Relaxed structures from a DFT study of these cases:
- an O vacancy with added NH near the interface of Si4O5N2 on Si(001)
- an O vacancy near the interface of Si4O5N2 on Si(001)

They can include metastable forms and reference structures, such as a clean host or a free molecule. Learned potentials proposed many of the starting structures, and made any amorphous part.

A periodic cell (H7N23O53Si154), relaxed in r2SCAN:
237
Lattice="11.5491 0 0 0 11.5491 0 -0.5436 -0.5228 28.8671" pbc="T T T"
O 10.921 7.278 0.149
O 3.305 11.328 0.32
O 0.401 11.357 0.301
Si 9.307 3.829 0.542
Si 10.306 11.414 0.502
O 5.15 6.027 0.591
Si 4.947 11.25 0.621
Si 2.201 3.563 0.67
Si 4.574 7.538 0.653
Si 5.193 3.281 0.825
Si 9.479 7.443 0.994
Si 2.273 7.598 1.011
Si 1.85 11.359 1.122
Si 9.563 1.789 1.807
O 5.549 8.075 1.845
Si 5.474 5.237 2.035
Si 1.797 5.538 2.024
Si 9.557 9.576 1.957
Si 5.484 1.457 2.136
Si 1.841 1.832 2.242
Si 9.393 5.508 2.208
Si 5.534 9.668 2.287
Si 1.82 9.432 2.381
Si 7.583 1.73 3.262
Si 11.351 1.869 3.413
Si 7.401 5.609 3.403
Si 11.405 5.569 3.426
Si 7.618 9.66 3.389
Si 3.652 5.575 3.505
Si 11.338 9.466 3.516
Si 3.699 1.733 3.637
Si 3.689 9.581 3.744
Si 7.493 3.663 4.732
Si 7.499 7.616 4.7
Si 7.58 -0.054 4.82
Si 11.35 7.51 4.814
Si 11.356 11.461 4.788
Si 3.691 3.703 4.912
Si 11.372 3.716 4.859
Si 3.696 7.527 4.876
Si 3.638 -0.088 5.061
Si 9.402 7.551 6.14
Si 5.656 -0.099 6.231
Si 9.471 -0.085 6.202
Si 1.738 3.703 6.237
Si 5.634 3.699 6.209
Si 9.408 3.72 6.166
Si 1.73 7.552 6.188
Si 5.639 7.575 6.184
Si 1.66 -0.093 6.26
Si 9.41 5.65 7.546
Si 1.699 9.494 7.539
Si 9.435 9.499 7.517
Si 1.71 1.807 7.616
Si 5.611 1.805 7.594
Si 9.443 1.819 7.582
Si 1.735 5.649 7.58
Si 5.637 5.648 7.553
Si 5.611 9.503 7.556
Si 3.664 1.788 8.926
Si 7.516 1.814 8.948
Si 3.686 5.659 8.919
Si 11.346 5.659 8.933
Si 3.638 9.521 8.874
Si 7.528 9.521 8.919
Si 11.349 9.512 8.911
Si 11.356 1.815 8.971
Si 7.52 5.658 8.951
Si -0.19 -0.129 10.317
Si 3.636 -0.136 10.282
Si 7.484 -0.107 10.307
Si -0.179 3.734 10.315
Si 3.669 3.711 10.273
Si 7.518 3.73 10.303
Si -0.185 7.615 10.281
Si 3.645 7.622 10.26
Si 7.511 7.607 10.283
Si 9.414 -0.07 11.65
Si 5.58 3.719 11.643
Si 9.442 7.644 11.626
Si 5.564 7.682 11.619
Si 1.749 -0.136 11.7
Si 5.532 -0.131 11.667
Si 1.764 3.706 11.667
Si 9.44 3.714 11.652
Si 1.736 7.593 11.668
Si 5.516 5.725 12.871
Si 9.509 5.685 12.899
Si 5.547 1.787 13.023
Si 1.767 5.639 13.006
Si 9.354 9.576 12.999
Si 1.741 1.792 13.077
Si 9.443 1.818 13.071
Si 1.77 9.494 13.091
Si 5.559 9.546 13.117
Si 7.505 5.793 14.049
Si -0.172 5.535 14.339
Si -0.266 9.533 14.287
Si 7.469 1.742 14.379
Si 3.693 5.717 14.372
Si -0.181 1.784 14.47
Si 3.669 1.845 14.458
Si 7.506 9.658 14.502
Si 3.671 9.469 14.568
Si 7.323 3.869 15.287
Si 11.156 7.55 15.471
Si 7.387 7.577 15.567
Si -0.207 -0.195 15.787
Si 3.737 -0.08 15.827
Si 3.615 3.835 15.785
Si -0.233 3.688 15.897
Si 3.73 7.497 15.969
Si 7.612 0 16.055
Si 9.062 3.851 16.746
Si 9.28 7.085 16.739
Si 5.635 4.448 16.822
N 0.627 7.859 16.828
Si 1.737 0.166 17.004
Si 5.744 6.795 16.972
H 1.704 1.662 17.06
Si 1.76 4.429 17.176
Si 5.587 -0.043 17.324
N 9.222 5.431 17.396
Si 9.677 -0.041 17.472
Si 1.954 6.987 17.463
H 0.029 8.204 17.575
O 8.305 2.744 17.776
O 5.415 10.103 18.227
N 5.658 1.337 18.448
O 6.056 3.948 18.367
N 9.735 7.632 18.364
O 9.488 10.216 18.445
O 10.24 1.095 18.545
O 6.288 6.989 18.516
Si 6.911 2.589 18.622
O 2.024 3.603 18.577
Si 9.692 6.005 18.915
Si 1.875 -0.151 19.322
O 11.121 5.43 19.431
Si 9.385 8.919 19.407
N 3.585 -0.151 19.615
Si 1.967 8.175 19.604
O 3.555 8.598 19.631
Si 4.496 9.92 19.581
Si 4.551 1.286 19.812
Si 7.14 7.063 19.893
N 1.246 9.826 19.939
Si 10.893 1.229 20.044
N 1.069 1.385 19.954
N 7.811 8.663 20.025
O 7.426 2.306 20.122
Si 1.923 2.943 20.053
N 8.492 5.929 20.111
N 3.486 2.466 20.61
O 1.394 6.991 20.662
O 10.415 8.921 20.715
O 7.621 -0.305 20.828
Si 0.437 5.625 20.805
O 10.669 -0.142 20.858
O 10.176 2.39 20.929
H 6.151 6.833 20.946
O 5.465 9.737 20.858
O 1.275 4.197 20.967
Si 7.067 9.747 21.099
Si -0.017 10.06 21.108
Si 7.073 1.172 21.25
N 5.394 1.127 21.356
Si 9.017 5.626 21.712
N 10.751 5.833 22.016
H 2.962 0.433 22.11
Si 3.903 1.554 22.097
O 8.641 4.126 22.177
Si 9.269 2.644 22.271
O 8.003 1.641 22.485
O 8.104 6.663 22.559
O 7.372 9.256 22.625
O 0.651 10.273 22.591
Si 7.249 7.796 23.323
O 5.655 7.429 23.362
O 10.176 2.473 23.586
O 3.948 2.018 23.66
H 1.242 4.692 23.732
Si 10.957 6.136 23.706
O 10.789 7.723 24.047
Si 1.031 10.836 24.099
H 7.077 4.347 24.342
N 0.861 5.441 24.296
O 3.237 8.077 24.328
O 2.519 -0.097 24.377
O 0.037 0.496 24.495
O 9.648 5.509 24.455
Si 4.719 7.505 24.682
Si 3.583 1.011 24.927
Si 10.523 1.633 24.918
N 7.841 7.726 24.927
N 0.88 9.453 25.096
N 7.111 4.929 25.167
Si 8.387 6.06 25.318
Si 10.907 8.727 25.324
O 4.924 0.25 25.423
O 4.609 6.018 25.363
O 9.793 9.889 25.433
Si 2.2 8.478 25.532
O 9.248 0.901 25.601
N 5.384 8.612 25.82
O -0.449 2.711 25.968
Si 1.349 5.525 25.952
Si 7.066 8.82 26.035
N 7.283 10.544 26.024
O 3.035 1.922 26.148
Si 5.733 5.131 26.163
O 1.817 7.051 26.205
Si 8.915 11 26.241
O 2.475 4.443 26.377
O 2.956 9.36 26.647
Si 5.943 -0.091 26.656
O 10.891 7.878 26.696
N 5.094 3.66 26.79
N 8.87 6.132 26.943
Si 3.402 3.27 27.013
N 0.002 5.222 26.992
Si 4.453 9.096 27.168
O 6.498 1.292 27.302
Si -0.383 3.575 27.329
O 6.294 6.025 27.41
Si 10.462 6.483 27.413
O 7.461 8.369 27.552
O 9.233 10.999 27.835
Si 6.075 2.744 27.928
Si 7.629 6.782 27.945
N 5.1 10.533 27.879
O 0.711 2.822 28.234
O 9.857 3.533 28.242
O 4.382 7.886 28.22
O 7.414 3.453 28.493
H 1.209 7.321 28.523
N 3.187 2.989 28.731

A periodic cell (H7N23O53Si154), relaxed in HSE06:
237
Lattice="11.5491 0 0 0 11.5491 0 -0.5436 -0.5228 28.8671" pbc="T T T"
O 10.911 7.285 0.167
O 3.299 11.32 0.343
O 0.388 11.352 0.324
Si 10.297 11.42 0.52
Si 9.298 3.835 0.582
O 5.15 6.03 0.613
Si 4.939 11.249 0.633
Si 2.196 3.563 0.658
Si 4.572 7.538 0.677
Si 5.184 3.292 0.831
Si 9.469 7.446 1.003
Si 2.272 7.583 1.039
Si 1.842 11.351 1.135
Si 9.563 1.788 1.831
O 5.551 8.074 1.861
Si 1.795 5.52 2.041
Si 9.553 9.576 1.971
Si 5.48 1.461 2.136
Si 5.465 5.238 2.052
Si 1.84 1.83 2.238
Si 9.374 5.516 2.234
Si 5.53 9.665 2.3
Si 1.814 9.422 2.392
Si 7.58 1.719 3.268
Si 11.357 1.859 3.422
Si 7.388 5.601 3.428
Si 11.399 5.555 3.436
Si 7.616 9.65 3.397
Si 3.646 5.56 3.521
Si 11.335 9.452 3.525
Si 3.697 1.724 3.637
Si 3.685 9.566 3.749
Si 7.495 3.645 4.741
Si 7.496 7.608 4.711
Si 7.581 -0.067 4.823
Si 11.353 7.494 4.82
Si 11.362 11.447 4.789
Si 3.699 3.683 4.923
Si 11.377 3.702 4.868
Si 3.696 7.513 4.883
Si 3.639 11.448 5.058
Si 9.404 7.529 6.141
Si 9.476 -0.107 6.196
Si 1.746 3.681 6.242
Si 5.644 3.668 6.222
Si 9.412 3.697 6.168
Si 1.733 7.531 6.192
Si 5.639 7.554 6.19
Si 5.657 11.423 6.223
Si 1.665 11.433 6.258
Si 9.417 5.626 7.544
Si 1.708 9.473 7.538
Si 9.444 9.476 7.511
Si 1.723 1.778 7.616
Si 5.625 1.761 7.594
Si 9.454 1.79 7.574
Si 1.744 5.626 7.582
Si 5.648 5.624 7.555
Si 5.616 9.48 7.554
Si 3.679 1.749 8.921
Si 7.534 1.753 8.942
Si 3.698 5.632 8.917
Si 11.353 5.63 8.926
Si 3.648 9.495 8.872
Si 7.538 9.488 8.909
Si 11.357 9.484 8.904
Si 11.364 1.777 8.96
Si 7.532 5.627 8.951
Si -0.173 -0.163 10.312
Si 3.661 -0.17 10.285
Si 7.525 -0.163 10.32
Si -0.174 3.694 10.292
Si 3.686 3.674 10.257
Si 7.518 3.675 10.27
Si -0.173 7.586 10.27
Si 3.66 7.596 10.253
Si 7.531 7.582 10.278
Si 9.433 3.635 11.606
Si 1.774 3.657 11.631
Si 5.598 3.681 11.626
Si 9.463 7.607 11.623
Si 5.583 7.662 11.607
Si 1.765 -0.172 11.687
Si 5.567 -0.162 11.662
Si 9.457 -0.157 11.68
Si 1.748 7.559 11.652
Si 9.475 5.606 12.82
Si 5.535 5.693 12.838
Si 5.564 1.757 13.015
Si 1.759 5.585 12.956
Si 1.748 1.756 13.056
Si 9.447 1.759 13.051
Si 1.805 9.461 13.078
Si 5.617 9.523 13.111
Si 9.45 9.493 13.071
Si 7.516 5.776 14.026
Si -0.223 5.414 14.22
Si 3.699 5.671 14.303
Si -0.182 1.705 14.438
Si 7.485 1.729 14.375
Si 3.674 1.809 14.434
Si -0.152 9.413 14.394
Si 3.714 9.46 14.527
Si 7.559 9.629 14.512
Si 7.339 3.866 15.278
Si -0.117 7.334 15.485
Si 7.535 7.544 15.576
Si 3.617 3.805 15.737
Si -0.18 -0.241 15.807
Si 3.725 -0.1 15.818
Si -0.257 3.613 15.827
Si 3.747 7.47 15.864
Si 7.62 -0.005 16.051
Si 9.075 3.866 16.744
Si 5.629 4.445 16.786
Si 9.494 7.073 16.755
Si 5.791 6.795 16.941
Si 1.698 6.882 16.897
Si 1.741 0.177 17.036
H 1.721 1.677 17.023
Si 1.714 4.38 17.051
Si 5.574 -0.028 17.305
N 9.301 5.433 17.42
Si 9.682 -0.028 17.47
O 8.303 2.761 17.762
H 0.213 8.001 18.186
N 1.233 7.954 18.179
O 5.365 10.125 18.201
O 6.045 3.953 18.331
N 5.648 1.354 18.421
N 9.79 7.652 18.399
O 9.464 10.24 18.444
O 10.246 1.119 18.533
O 1.979 3.72 18.541
O 6.304 6.975 18.495
Si 6.903 2.6 18.593
Si 9.71 6.021 18.951
Si 1.847 -0.036 19.38
Si 9.378 8.955 19.416
O 11.143 5.484 19.474
O 3.418 8.673 19.53
Si 4.426 9.95 19.537
N 3.566 -0.09 19.603
Si 1.812 8.409 19.703
Si 4.542 1.333 19.786
Si 7.141 7.068 19.881
Si 10.872 1.332 20.035
N 1.047 1.507 19.952
Si 1.925 3.057 20.023
N 7.798 8.673 20.01
O 7.41 2.311 20.092
N 8.498 5.948 20.127
N 1.218 10.028 20.119
N 3.483 2.532 20.566
O 1.381 7.124 20.71
O 10.384 9.048 20.736
O 7.551 -0.302 20.824
Si 0.462 5.732 20.829
O 5.406 9.707 20.798
O 10.607 0.008 20.91
O 10.15 2.503 20.899
H 6.142 6.84 20.927
O 1.333 4.317 20.966
Si 7.005 9.745 21.069
Si 7.047 1.192 21.228
Si -0.101 10.215 21.199
N 5.369 1.174 21.333
Si 9.024 5.662 21.736
N 10.757 5.896 22.037
H 2.906 0.523 22.079
Si 3.88 1.617 22.066
O 8.646 4.167 22.216
Si 9.256 2.677 22.263
O 7.989 1.672 22.447
O 8.086 6.695 22.559
O 7.299 9.262 22.598
O 0.496 10.386 22.704
Si 7.215 7.814 23.32
O 5.629 7.43 23.375
O 3.955 2.044 23.639
O 10.162 2.435 23.57
H 1.256 4.747 23.736
Si 10.957 6.177 23.729
O 10.799 7.755 24.097
Si 0.997 10.902 24.183
H 7.077 4.382 24.349
N 0.85 5.465 24.319
O 2.503 -0.047 24.365
O 3.225 8.089 24.352
O 9.636 5.55 24.451
O 0.049 0.564 24.661
Si 4.705 7.513 24.701
Si 3.582 1.047 24.911
N 7.82 7.755 24.922
Si 10.473 1.671 24.956
N 0.881 9.492 25.142
N 7.111 4.959 25.176
Si 8.38 6.099 25.317
O 4.902 0.264 25.425
O 4.609 6.03 25.384
Si 10.909 8.763 25.367
O 9.785 9.913 25.468
O 9.199 0.919 25.614
Si 2.195 8.501 25.555
N 5.371 8.62 25.836
O 10.976 2.791 25.994
Si 1.343 5.55 25.971
Si 7.051 8.835 26.043
N 7.264 10.556 26.04
O 3.043 1.968 26.126
Si 5.74 5.15 26.177
O 1.804 7.076 26.222
Si 8.892 11.019 26.266
O 2.474 4.475 26.396
Si 5.916 -0.082 26.661
O 10.894 7.919 26.74
O 2.956 9.369 26.671
N 5.099 3.682 26.805
N 8.874 6.172 26.939
Si 3.404 3.297 27.015
N -0.001 5.257 27.013
Si 4.449 9.098 27.19
O 6.461 1.299 27.307
Si -0.406 3.621 27.36
O 6.303 6.033 27.428
Si 10.461 6.516 27.431
O 7.451 8.383 27.555
Si 6.07 2.754 27.937
Si 7.633 6.801 27.946
N 5.089 10.538 27.892
O 9.215 11.023 27.858
O 0.713 2.843 28.213
O 4.372 7.896 28.248
O 9.884 3.605 28.338
O 7.429 3.421 28.497
H 1.213 7.29 28.548
N 3.185 2.996 28.729

A periodic cell (H7N23O53Si154, charge -1, net moment 1 μB), relaxed in HSE06:
237
Lattice="11.5491 0 0 0 11.5491 0 -0.5436 -0.5228 28.8671" pbc="T T T"
O 10.909 7.277 0.164
O 0.385 11.344 0.323
O 3.295 11.311 0.342
Si 10.293 11.41 0.518
Si 9.295 3.826 0.577
O 5.143 6.023 0.61
Si 4.937 11.241 0.63
Si 2.193 3.555 0.654
Si 4.567 7.531 0.674
Si 5.181 3.284 0.827
Si 9.468 7.438 1
Si 2.268 7.576 1.037
Si 1.838 11.343 1.133
Si 9.561 1.78 1.828
O 5.549 8.066 1.858
Si 5.461 5.23 2.049
Si 1.792 5.513 2.036
Si 9.551 9.567 1.971
Si 5.477 1.453 2.132
Si 1.837 1.823 2.235
Si 9.372 5.508 2.23
Si 5.527 9.657 2.298
Si 1.811 9.415 2.391
Si 7.577 1.711 3.266
Si 11.354 1.852 3.419
Si 11.398 5.549 3.431
Si 7.385 5.594 3.423
Si 7.613 9.643 3.395
Si 3.643 5.553 3.517
Si 11.333 9.445 3.525
Si 3.695 1.716 3.634
Si 3.683 9.558 3.747
Si 7.492 3.639 4.736
Si 7.494 7.6 4.709
Si 7.579 -0.074 4.821
Si 11.351 7.486 4.817
Si 11.36 11.441 4.787
Si 3.697 3.676 4.92
Si 11.377 3.696 4.862
Si 3.693 7.505 4.88
Si 3.637 11.441 5.055
Si 9.403 7.521 6.139
Si 9.474 -0.112 6.194
Si 1.744 3.675 6.238
Si 5.642 3.663 6.218
Si 9.412 3.692 6.159
Si 1.731 7.524 6.191
Si 5.637 7.546 6.187
Si 5.654 11.417 6.221
Si 1.663 11.427 6.256
Si 9.417 5.617 7.54
Si 1.706 9.467 7.535
Si 9.442 9.47 7.508
Si 1.722 1.774 7.613
Si 5.622 1.757 7.591
Si 9.454 1.79 7.566
Si 1.743 5.618 7.581
Si 5.646 5.616 7.554
Si 5.614 9.473 7.551
Si 3.677 1.748 8.92
Si 7.535 1.756 8.932
Si 3.696 5.624 8.917
Si 7.534 5.618 8.947
Si 11.352 5.621 8.925
Si 3.647 9.489 8.869
Si 7.536 9.48 8.905
Si 11.355 9.478 8.902
Si 11.363 1.774 8.955
Si -0.172 -0.165 10.306
Si 3.662 -0.173 10.279
Si 7.534 -0.16 10.301
Si -0.174 3.686 10.295
Si 3.681 3.671 10.264
Si 7.51 3.671 10.273
Si -0.175 7.578 10.267
Si 3.659 7.589 10.251
Si 7.533 7.57 10.273
Si 5.583 -0.147 11.638
Si 9.429 3.621 11.601
Si 1.771 3.656 11.643
Si 5.59 3.691 11.638
Si 1.745 7.553 11.649
Si 9.462 7.596 11.622
Si 5.586 7.653 11.598
Si 1.765 -0.174 11.68
Si 9.458 -0.168 11.673
Si 9.465 5.591 12.813
Si 5.499 5.704 12.863
Si 9.443 1.742 13.048
Si 5.562 1.758 13.014
Si 1.744 5.588 12.97
Si 1.752 1.748 13.061
Si 1.815 9.458 13.064
Si 5.649 9.535 13.064
Si 9.463 9.485 13.07
Si 7.503 5.761 14.014
Si -0.243 5.413 14.225
Si 3.655 5.706 14.348
Si -0.185 1.681 14.432
Si 7.481 1.712 14.377
Si 3.68 1.811 14.445
Si -0.138 9.396 14.394
Si 3.76 9.465 14.455
Si 7.567 9.612 14.505
Si 7.33 3.853 15.272
Si -0.128 7.328 15.499
Si 7.551 7.52 15.562
Si 3.603 3.814 15.745
Si -0.171 -0.261 15.807
Si 3.739 -0.123 15.8
Si -0.266 3.588 15.814
Si 3.764 7.633 16.004
Si 7.617 -0.026 16.056
Si 9.07 3.848 16.737
Si 5.626 4.45 16.777
Si 9.494 7.059 16.761
Si 5.811 6.794 16.925
Si 1.757 0.144 17.031
H 1.74 1.645 17.002
Si 1.578 6.827 16.996
Si 1.691 4.351 17.056
H 3.399 8.642 17.08
Si 5.568 -0.056 17.325
N 9.307 5.406 17.413
Si 9.687 -0.049 17.469
O 8.29 2.74 17.749
N 1.252 7.832 18.229
O 6.04 3.946 18.321
O 5.371 10.124 18.253
N 5.637 1.347 18.419
N 9.701 7.622 18.396
O 9.459 10.227 18.443
O 10.24 1.102 18.534
O 1.964 3.675 18.538
O 6.332 6.965 18.48
Si 6.893 2.591 18.586
Si 9.696 6.006 18.949
Si 1.837 -0.067 19.381
Si 9.384 8.934 19.41
O 11.111 5.449 19.492
N 3.557 -0.094 19.616
Si 4.411 9.937 19.585
Si 1.78 8.349 19.672
O 3.409 8.678 19.662
Si 4.53 1.325 19.783
Si 7.149 7.069 19.872
Si 10.864 1.309 20.038
N 1.036 1.483 19.955
Si 1.905 3.037 20.027
N 7.8 8.673 20.025
O 7.402 2.307 20.087
N 8.483 5.926 20.134
N 1.2 10.015 20.104
N 3.47 2.523 20.571
O 10.371 9.032 20.742
O 7.559 -0.301 20.836
Si 0.452 5.725 20.826
O 1.36 7.106 20.779
O 5.414 9.728 20.841
O 10.593 -0.006 20.924
O 10.138 2.485 20.899
H 6.141 6.846 20.914
O 1.315 4.295 20.967
Si 7.014 9.744 21.08
Si 7.04 1.189 21.224
Si -0.104 10.196 21.18
N 5.363 1.174 21.333
Si 9.015 5.642 21.732
N 10.741 5.869 22.045
H 2.903 0.511 22.089
Si 3.872 1.609 22.061
O 8.635 4.151 22.232
Si 9.247 2.663 22.261
O 7.974 1.668 22.451
O 8.085 6.669 22.58
O 7.314 9.256 22.614
O 0.488 10.37 22.7
Si 7.219 7.804 23.317
O 5.631 7.423 23.378
O 3.948 2.035 23.64
O 10.155 2.415 23.569
H 1.346 4.853 23.691
Si 10.948 6.161 23.723
O 10.779 7.742 24.093
Si 0.99 10.884 24.169
H 7.076 4.375 24.348
N 0.842 5.457 24.325
O 2.495 -0.062 24.37
O 3.22 8.074 24.356
O 9.645 5.533 24.479
O 0.045 0.544 24.667
Si 4.703 7.505 24.697
Si 3.574 1.036 24.904
N 7.815 7.742 24.928
Si 10.47 1.655 24.95
N 0.875 9.476 25.138
N 7.111 4.945 25.18
Si 8.378 6.089 25.318
O 4.896 0.255 25.425
O 4.608 6.021 25.383
Si 10.902 8.748 25.359
O 9.779 9.9 25.473
O 9.196 0.907 25.617
Si 2.188 8.488 25.556
N 5.366 8.612 25.836
O 10.972 2.773 25.993
Si 1.339 5.541 25.969
Si 7.047 8.825 26.042
N 7.26 10.546 26.041
O 3.041 1.955 26.126
Si 5.738 5.141 26.175
O 1.81 7.064 26.236
Si 8.889 11.007 26.264
O 2.471 4.467 26.398
Si 5.91 -0.092 26.656
O 10.891 7.906 26.735
O 2.949 9.362 26.67
N 5.096 3.673 26.803
N 8.866 6.162 26.945
Si 3.401 3.286 27.01
N -0.006 5.246 27.009
Si 4.443 9.091 27.186
O 6.457 1.289 27.306
Si -0.41 3.609 27.353
O 6.297 6.022 27.431
Si 10.455 6.505 27.427
O 7.442 8.375 27.559
Si 6.066 2.744 27.934
Si 7.626 6.794 27.947
N 5.084 10.53 27.89
O 9.21 11.011 27.859
O 0.709 2.835 28.211
O 4.367 7.891 28.248
O 9.882 3.593 28.334
O 7.426 3.41 28.495
H 1.209 7.285 28.547
N 3.183 2.986 28.726

A periodic cell (H7N23O53Si154, charge -2), relaxed in HSE06:
237
Lattice="11.5491 0 0 0 11.5491 0 -0.5436 -0.5228 28.8671" pbc="T T T"
O 10.908 7.272 0.161
O 0.384 11.335 0.318
O 3.295 11.302 0.337
Si 10.292 11.403 0.516
Si 2.194 3.547 0.647
Si 9.297 3.819 0.578
O 5.14 6.014 0.605
Si 4.937 11.234 0.629
Si 4.566 7.523 0.669
Si 5.183 3.277 0.824
Si 9.467 7.431 0.999
Si 2.267 7.566 1.034
Si 1.838 11.333 1.13
Si 9.561 1.771 1.827
O 5.552 8.059 1.846
Si 5.46 5.223 2.046
Si 1.792 5.502 2.034
Si 9.55 9.559 1.969
Si 5.477 1.445 2.129
Si 1.837 1.814 2.229
Si 9.37 5.5 2.229
Si 5.527 9.648 2.295
Si 1.812 9.404 2.387
Si 7.576 1.7 3.265
Si 11.356 1.84 3.416
Si 11.397 5.536 3.431
Si 7.384 5.584 3.423
Si 7.612 9.63 3.395
Si 3.643 5.54 3.516
Si 11.334 9.432 3.521
Si 3.694 1.706 3.631
Si 3.683 9.545 3.745
Si 7.49 3.626 4.736
Si 7.493 7.588 4.711
Si 7.579 -0.087 4.82
Si 11.351 7.474 4.817
Si 11.364 11.426 4.782
Si 3.697 3.664 4.92
Si 11.376 3.682 4.862
Si 3.693 7.493 4.881
Si 3.637 11.428 5.052
Si 9.403 7.506 6.141
Si 5.641 3.649 6.22
Si 1.743 3.661 6.24
Si 9.41 3.675 6.159
Si 1.73 7.51 6.193
Si 5.636 7.532 6.19
Si 5.653 11.403 6.221
Si 9.478 11.418 6.187
Si 1.664 11.413 6.255
Si 9.417 5.6 7.54
Si 1.706 9.454 7.538
Si 9.443 9.456 7.51
Si 5.621 1.741 7.593
Si 1.72 1.757 7.613
Si 9.457 1.766 7.558
Si 1.743 5.604 7.583
Si 5.645 5.602 7.557
Si 5.613 9.46 7.554
Si 3.675 1.731 8.922
Si 7.542 1.729 8.925
Si 3.695 5.609 8.922
Si 7.535 5.599 8.947
Si 11.35 5.603 8.927
Si 3.646 9.473 8.873
Si 7.537 9.463 8.908
Si 11.355 9.463 8.907
Si 11.359 1.758 8.953
Si -0.179 -0.177 10.309
Si 7.524 -0.18 10.309
Si 7.523 3.641 10.259
Si -0.168 3.667 10.296
Si 3.682 3.651 10.266
Si -0.172 7.56 10.271
Si 3.657 7.574 10.258
Si 7.53 7.553 10.275
Si 3.657 11.36 10.285
Si 1.771 3.648 11.65
Si 9.434 3.613 11.601
Si 5.608 3.658 11.614
Si 5.586 7.619 11.604
Si 9.462 7.582 11.623
Si 1.756 -0.189 11.685
Si 5.571 -0.178 11.655
Si 9.45 -0.178 11.68
Si 1.744 7.523 11.658
Si 5.494 5.649 12.837
Si 9.48 5.581 12.822
Si 5.554 1.74 13.014
Si 1.807 5.566 12.992
Si 1.758 1.736 13.065
Si 9.442 1.738 13.053
Si 1.802 9.438 13.061
Si 5.616 9.498 13.083
Si 9.449 9.472 13.074
Si 7.497 5.756 13.991
Si -0.211 5.415 14.217
Si -0.183 1.683 14.436
Si 7.473 1.72 14.377
Si 3.72 5.788 14.365
Si -0.152 9.377 14.396
Si 3.68 1.809 14.464
Si 3.719 9.442 14.481
Si 7.547 9.595 14.506
Si 7.312 3.867 15.273
Si -0.129 7.316 15.518
Si 7.498 7.501 15.561
Si 3.589 3.844 15.695
Si -0.17 -0.267 15.801
Si 3.738 -0.133 15.807
Si -0.256 3.599 15.813
Si 7.611 -0.027 16.049
Si 3.685 7.777 16.187
Si 9.067 3.852 16.723
Si 9.463 7.059 16.744
Si 5.588 4.468 16.769
Si 5.738 6.813 16.941
Si 1.755 0.154 17.026
H 1.704 1.655 16.992
Si 1.699 4.407 17.041
Si 1.626 6.908 17.004
H 3.573 8.947 17.171
Si 5.571 -0.053 17.334
N 9.299 5.406 17.41
Si 9.685 -0.043 17.458
O 8.286 2.747 17.743
O 6.034 3.964 18.312
N 1.207 7.877 18.258
O 5.429 10.158 18.315
N 5.634 1.367 18.412
N 9.672 7.631 18.384
O 9.451 10.242 18.445
O 10.238 1.109 18.527
O 1.971 3.698 18.52
O 6.351 6.961 18.477
Si 6.886 2.611 18.574
Si 9.694 6.017 18.936
Si 1.838 -0.051 19.372
Si 9.378 8.943 19.4
O 11.112 5.473 19.489
N 3.558 -0.082 19.615
Si 4.417 9.948 19.604
Si 1.783 8.373 19.679
O 3.415 8.69 19.723
Si 4.529 1.339 19.77
N 1.035 1.505 19.947
Si 7.155 7.077 19.866
Si 10.866 1.324 20.026
Si 1.906 3.058 20.004
N 7.8 8.682 20.034
O 7.397 2.323 20.08
N 8.49 5.934 20.135
N 1.207 10.044 20.119
N 3.468 2.539 20.561
O 10.369 9.049 20.734
O 7.561 -0.289 20.843
Si 0.46 5.745 20.816
O 1.368 7.12 20.799
O 10.592 0.016 20.927
O 10.135 2.499 20.89
H 6.154 6.853 20.917
O 5.412 9.743 20.875
O 1.319 4.313 20.956
Si 7.014 9.756 21.084
Si 7.035 1.203 21.213
Si -0.11 10.214 21.172
N 5.359 1.188 21.326
Si 9.023 5.648 21.725
Si 3.866 1.621 22.045
N 10.746 5.875 22.043
H 2.892 0.528 22.082
O 8.643 4.161 22.239
Si 9.247 2.67 22.25
O 7.968 1.684 22.445
O 8.097 6.669 22.591
O 7.325 9.264 22.622
O 0.465 10.376 22.707
Si 7.227 7.809 23.312
O 5.638 7.425 23.376
O 3.947 2.038 23.632
O 10.154 2.407 23.561
H 1.388 4.909 23.672
Si 10.951 6.161 23.717
O 10.778 7.743 24.092
Si 0.985 10.886 24.165
H 7.081 4.382 24.337
N 0.845 5.455 24.324
O 2.493 -0.062 24.365
O 3.223 8.07 24.354
O 9.658 5.532 24.488
O 0.048 0.546 24.682
Si 4.707 7.503 24.691
Si 3.573 1.037 24.892
Si 10.466 1.655 24.944
N 7.818 7.742 24.928
N 0.877 9.475 25.137
N 7.117 4.943 25.175
Si 8.383 6.089 25.312
O 4.893 0.252 25.42
O 4.612 6.018 25.376
Si 10.904 8.747 25.355
O 9.781 9.899 25.473
O 9.192 0.905 25.613
Si 2.189 8.487 25.552
N 5.367 8.608 25.834
O 10.959 2.775 25.991
Si 1.341 5.541 25.966
Si 7.047 8.821 26.04
N 7.258 10.543 26.04
O 3.042 1.956 26.118
Si 5.742 5.137 26.168
O 1.814 7.064 26.237
Si 8.887 11.006 26.261
O 2.476 4.469 26.399
Si 5.907 -0.096 26.651
O 10.892 7.905 26.733
O 2.951 9.361 26.665
N 5.099 3.67 26.798
N 8.867 6.16 26.942
Si 3.403 3.284 27.005
N -0.005 5.245 27.005
Si 4.443 9.085 27.183
O 6.454 1.284 27.302
Si -0.41 3.608 27.349
O 6.298 6.017 27.426
Si 10.455 6.503 27.424
O 7.439 8.372 27.558
Si 6.068 2.74 27.93
Si 7.627 6.79 27.944
N 5.084 10.524 27.887
O 9.209 11.009 27.856
O 0.714 2.831 28.2
O 4.362 7.882 28.24
O 9.889 3.593 28.341
O 7.432 3.401 28.486
H 1.209 7.275 28.543
N 3.185 2.979 28.72
